Relaxed structures: Fm-3m KBr(100) on R-3m AgInO2(01-12)

2 cells of KBr(100) on 2 of AgInO2(01-12), with [010] along [2-1-10]; the film is strained by +0.6% and +0.1% in the plane and +0.2% along its normal. The learned potential PET-MAD placed the film on the substrate, for up to three pairs of terminations. DFT then relaxed up to 6 Å on each side of the interface, with the rest of the substrate held and the rest of the film rigid, and the same atoms of each slab alone.

The interface (18 Ag, 12 Br, 18 In, 12 K and 36 O atoms), relaxed in r2SCAN+rVV10:
96
Lattice="6.5509 0 0 0 6.5816 0 0 0 56" pbc="T T F"
O 3.275 2.051 7.223
O 6.55 2.051 7.223
Ag 0.001 0.081 7.915
Ag 3.276 0.081 7.915
In 1.637 3.17 7.862
In 4.913 3.17 7.862
O 0 4.594 8.325
O 3.275 4.594 8.325
O 1.638 2.88 9.994
O 4.913 2.88 9.994
In 0 4.196 10.496
In 3.276 4.196 10.496
Ag 1.64 0.893 10.581
Ag 4.916 0.893 10.581
O 1.638 5.473 11.112
O 4.913 5.473 11.112
O 0 3.678 12.625
O 3.276 3.678 12.625
Ag 0 1.691 13.221
Ag 3.276 1.691 13.221
In 1.638 4.982 13.221
In 4.913 4.982 13.221
O 0 6.286 13.817
O 3.276 6.286 13.817
O 1.638 4.493 15.342
O 4.913 4.493 15.342
Ag 1.638 2.506 15.938
Ag 4.913 2.506 15.938
In 0 5.797 15.938
In 3.276 5.797 15.938
O 1.638 0.519 16.534
O 4.913 0.519 16.534
O 0 5.309 18.059
O 3.276 5.309 18.059
In 1.638 0.031 18.655
In 4.913 0.031 18.655
Ag 0 3.321 18.655
Ag 3.276 3.321 18.655
O 0 1.334 19.251
O 3.276 1.334 19.251
O 1.638 6.123 20.776
O 4.913 6.123 20.776
In 0 0.846 21.372
In 3.276 0.846 21.372
Ag 1.638 4.136 21.372
Ag 4.913 4.136 21.372
O 1.638 2.15 21.968
O 4.913 2.15 21.968
O 0 0.357 23.493
O 3.276 0.357 23.493
In 1.638 1.661 24.089
In 4.913 1.661 24.089
Ag 0 4.952 24.089
Ag 3.276 4.952 24.089
O 0 2.964 24.685
O 3.276 2.964 24.685
O 1.638 1.157 26.205
O 4.913 1.189 26.205
Ag 4.913 5.773 26.708
In 0.017 2.462 26.808
In 3.258 2.462 26.808
Ag 1.637 5.748 26.814
O 4.913 3.787 27.276
O 1.637 3.76 27.421
O 3.302 2.023 28.957
O 6.522 2.023 28.957
In 4.912 3.459 29.362
Ag 3.376 6.533 29.369
Ag 6.449 6.534 29.368
In 1.637 3.347 29.588
O 3.297 4.566 30.13
O 6.527 4.566 30.13
K 1.636 5.997 32.218
Br 4.911 0.266 32.43
Br 1.636 2.672 32.357
K 4.912 3.572 32.574
Br 1.627 6.301 35.591
K 4.902 6.532 35.648
K 1.629 3.017 35.667
Br 4.903 3.236 35.72
Br 1.625 3.129 38.926
K 4.9 3.129 38.926
K 1.625 6.42 38.926
Br 4.9 6.42 38.926
K 1.625 3.129 42.206
Br 4.9 3.129 42.206
Br 1.625 6.42 42.206
K 4.9 6.42 42.206
Br 1.621 3.127 45.48
K 4.912 3.136 45.49
K 1.637 6.427 45.49
Br 4.897 6.418 45.48
K 1.627 3.128 48.747
K 4.902 6.419 48.747
Br 4.902 3.126 48.764
Br 1.626 6.417 48.764

The strained slab of Fm-3m KBr(100) alone (12 Br and 12 K atoms), relaxed in r2SCAN+rVV10:
24
Lattice="6.5509 0 0 0 6.5816 0 0 0 30.24" pbc="T T F"
Br 1.628 3.175 6.931
Br 4.902 6.449 6.923
K 4.904 3.161 6.955
K 1.626 6.462 6.954
K 1.629 3.136 10.197
Br 4.903 3.138 10.213
Br 1.627 6.434 10.21
K 4.903 6.429 10.195
Br 1.622 3.14 13.478
K 4.898 3.14 13.478
K 1.622 6.431 13.478
Br 4.898 6.431 13.478
K 1.622 3.14 16.758
Br 4.898 3.14 16.758
Br 1.622 6.431 16.758
K 4.898 6.431 16.758
Br 1.618 3.138 20.032
K 4.91 3.147 20.043
K 1.634 6.438 20.043
Br 4.894 6.429 20.032
K 1.624 3.139 23.3
Br 4.899 3.137 23.317
Br 1.623 6.428 23.317
K 4.899 6.43 23.3
